Relaxed structures: Fd-3m SrPd2(100) on Fm-3m Ni(100)

1 cell of SrPd2(100) on 5 of Ni(100), with [01-1] along [01-3]; the film is strained by −1.0% and −1.0% in the plane and +1.4% along its normal. The learned potential PET-MAD placed the film on the substrate, for up to three pairs of terminations. DFT then relaxed up to 6 Å on each side of the interface, with the rest of the substrate held and the rest of the film rigid, and the same atoms of each slab alone.

The interface (35 Ni, 12 Pd and 6 Sr atoms), relaxed in r2SCAN+rVV10:
53
Lattice="2.4529 4.9059 0 -4.9059 2.4529 0 0 0 38.4" pbc="T T F"
Ni 0 0 7.591
Ni -2.453 2.453 7.591
Ni 0 2.453 7.591
Ni -2.453 4.906 7.591
Ni 0 4.906 7.591
Ni -1.226 1.226 9.325
Ni -3.679 3.679 9.325
Ni -1.226 3.679 9.325
Ni 1.227 3.679 9.325
Ni -1.226 6.132 9.325
Ni 0 0 11.06
Ni -2.453 2.453 11.06
Ni 0 2.453 11.06
Ni -2.453 4.906 11.06
Ni 0 4.906 11.06
Ni -1.226 1.226 12.794
Ni -3.679 3.679 12.794
Ni -1.226 3.679 12.794
Ni 1.227 3.679 12.794
Ni -1.226 6.132 12.794
Ni -4.905 2.453 14.534
Ni -2.449 2.455 14.528
Ni 0.003 2.452 14.523
Ni -2.454 4.907 14.523
Ni -0.002 4.905 14.529
Ni -1.227 1.256 16.271
Ni -3.674 3.679 16.256
Ni -1.225 3.68 16.286
Ni 1.227 3.681 16.255
Ni -1.223 6.107 16.271
Ni 0.002 0.004 17.886
Ni -2.469 2.446 17.983
Ni -0.004 2.5 17.989
Ni -2.441 4.863 17.993
Ni 0.024 4.913 17.972
Pd -4.1 3.603 19.927
Pd 1.734 3.775 19.951
Sr -1.183 3.706 20.613
Pd -1.163 0.69 21.881
Pd -1.187 6.717 21.881
Sr -3.632 4.927 22.809
Pd -1.798 2.495 23.824
Pd -0.549 4.917 23.826
Sr -4.854 2.476 24.766
Pd 0.055 3.091 25.795
Pd -2.4 4.317 25.796
Sr -2.401 1.251 26.75
Pd -4.237 3.711 27.802
Pd -3.016 6.15 27.802
Sr -1.175 3.703 28.658
Pd -1.21 0.656 29.716
Pd -3.594 1.849 29.715
Sr -3.622 4.937 30.833

The strained slab of Fd-3m SrPd2(100) alone (12 Pd and 6 Sr atoms), relaxed in r2SCAN+rVV10:
18
Lattice="2.4529 4.9059 0 -4.9059 2.4529 0 0 0 24" pbc="T T F"
Pd -4.241 3.7 6.609
Pd -3.01 6.163 6.61
Sr -1.173 3.708 6.928
Pd -1.194 0.653 8.468
Pd -3.601 1.854 8.467
Sr -3.627 4.932 9.317
Pd -1.778 2.496 10.382
Pd -0.568 4.916 10.38
Sr -4.853 2.479 11.314
Pd 0.055 3.092 12.35
Pd -2.4 4.319 12.35
Sr -2.4 1.253 13.305
Pd -4.236 3.712 14.357
Pd -3.016 6.151 14.357
Sr -1.174 3.705 15.213
Pd -1.209 0.657 16.27
Pd -3.593 1.851 16.27
Sr -3.621 4.939 17.388

The interface (35 Ni, 12 Pd and 6 Sr atoms), relaxed in r2SCAN+rVV10:
53
Lattice="2.4529 4.9059 0 -4.9059 2.4529 0 0 0 35.84" pbc="T T F"
Ni 0 0 6.658
Ni -2.453 2.453 6.658
Ni 0 2.453 6.658
Ni -2.453 4.906 6.658
Ni 0 4.906 6.658
Ni -1.226 1.226 8.393
Ni -3.679 3.679 8.393
Ni -1.226 3.679 8.393
Ni 1.227 3.679 8.393
Ni -1.226 6.132 8.393
Ni 0 0 10.127
Ni -2.453 2.453 10.127
Ni 0 2.453 10.127
Ni -2.453 4.906 10.127
Ni 0 4.906 10.127
Ni -1.226 1.226 11.862
Ni -3.679 3.679 11.862
Ni -1.226 3.679 11.862
Ni 1.227 3.679 11.862
Ni -1.226 6.132 11.862
Ni -2.449 2.45 13.592
Ni -4.901 2.456 13.59
Ni 0.005 2.456 13.59
Ni -2.45 4.905 13.586
Ni 0.01 4.906 13.6
Ni -3.685 3.708 15.319
Ni -1.229 3.669 15.305
Ni 1.272 3.677 15.333
Ni -1.229 6.123 15.315
Ni -1.202 1.228 15.358
Ni -2.463 2.51 16.938
Ni -0.019 4.859 16.923
Ni 0.052 2.48 17.047
Ni -4.855 2.429 17.06
Ni -2.41 4.907 17.154
Sr -1.565 1.226 19.075
Pd -3.459 3.7 19.2
Pd -2.18 6.121 19.432
Sr -0.351 3.701 20.513
Pd -0.29 0.64 21.559
Pd -2.812 1.909 21.552
Sr -2.788 4.947 22.493
Pd -0.933 2.508 23.465
Pd 0.28 4.944 23.462
Sr -4.004 2.498 24.486
Pd 0.892 3.119 25.449
Pd -1.535 4.33 25.451
Sr -1.551 1.273 26.493
Pd -3.384 3.74 27.341
Pd -2.166 6.166 27.34
Sr -0.323 3.722 28.879
Pd -0.329 0.66 29.211
Pd -2.773 1.883 29.212

The strained slab of Fd-3m SrPd2(100) alone (12 Pd and 6 Sr atoms), relaxed in r2SCAN+rVV10:
18
Lattice="2.4529 4.9059 0 -4.9059 2.4529 0 0 0 24" pbc="T T F"
Sr -1.544 1.268 6.612
Pd -3.371 3.742 7.727
Pd -2.168 6.151 7.729
Sr -0.317 3.721 8.794
Pd -0.323 0.659 9.636
Pd -2.763 1.878 9.636
Sr -2.77 4.948 10.704
Pd -0.931 2.493 11.636
Pd 0.298 4.951 11.635
Sr -3.997 2.495 12.657
Pd 0.899 3.116 13.619
Pd -1.528 4.327 13.621
Sr -1.544 1.27 14.664
Pd -3.377 3.737 15.511
Pd -2.159 6.163 15.51
Sr -0.317 3.719 17.05
Pd -0.322 0.657 17.382
Pd -2.766 1.88 17.382

The interface (35 Ni, 12 Pd and 6 Sr atoms), relaxed in r2SCAN+rVV10:
53
Lattice="2.4529 4.9059 0 -4.9059 2.4529 0 0 0 38.4" pbc="T T F"
Ni 0 0 7.422
Ni -2.453 2.453 7.422
Ni 0 2.453 7.422
Ni -2.453 4.906 7.422
Ni 0 4.906 7.422
Ni -1.226 1.226 9.156
Ni -3.679 3.679 9.156
Ni -1.226 3.679 9.156
Ni 1.227 3.679 9.156
Ni -1.226 6.132 9.156
Ni 0 0 10.891
Ni -2.453 2.453 10.891
Ni 0 2.453 10.891
Ni -2.453 4.906 10.891
Ni 0 4.906 10.891
Ni -1.226 1.226 12.625
Ni -3.679 3.679 12.625
Ni -1.226 3.679 12.625
Ni 1.227 3.679 12.625
Ni -1.226 6.132 12.625
Ni 0 -0.001 14.351
Ni -2.456 2.459 14.352
Ni 0.001 2.45 14.352
Ni -2.456 4.905 14.358
Ni -0.001 4.91 14.364
Ni -1.217 1.247 16.092
Ni -3.701 3.674 16.111
Ni -1.231 3.664 16.084
Ni 1.24 3.673 16.087
Ni -1.236 6.153 16.099
Ni 0.006 4.913 17.684
Ni -2.445 2.436 17.824
Ni -0.036 2.516 17.828
Ni -2.438 4.898 17.753
Ni 2.415 4.883 17.835
Pd -3.714 3.749 19.612
Sr -1.073 5.532 20.267
Pd -0.523 0.624 21.499
Pd 0.719 3.092 21.49
Sr -2.33 3.081 22.406
Pd 0.09 4.928 23.427
Pd -2.345 6.146 23.409
Sr 0.1 1.857 24.388
Pd -2.977 1.862 25.382
Pd -1.751 4.315 25.382
Sr 1.322 4.312 26.374
Pd -3.59 3.702 27.343
Pd -1.16 2.488 27.366
Sr -1.113 5.529 28.359
Pd -0.545 0.645 29.248
Pd 0.681 3.101 29.251
Sr -2.348 3.078 30.639
Pd -2.343 6.142 31.015

The strained slab of Fd-3m SrPd2(100) alone (12 Pd and 6 Sr atoms), relaxed in r2SCAN+rVV10:
18
Lattice="2.4529 4.9059 0 -4.9059 2.4529 0 0 0 25.6" pbc="T T F"
Pd -3.57 3.685 7.146
Sr -1.101 5.517 7.551
Pd -0.549 0.633 8.912
Pd 0.686 3.099 8.912
Sr -2.341 3.071 9.819
Pd 0.061 4.936 10.817
Pd -2.371 6.153 10.83
Sr 0.091 1.856 11.806
Pd -2.982 1.859 12.801
Pd -1.755 4.312 12.801
Sr 1.318 4.309 13.793
Pd -1.164 2.485 14.785
Pd -3.594 3.699 14.762
Sr -1.118 5.526 15.778
Pd -0.549 0.641 16.667
Pd 0.676 3.098 16.67
Sr -2.352 3.075 18.058
Pd -2.348 6.138 18.434
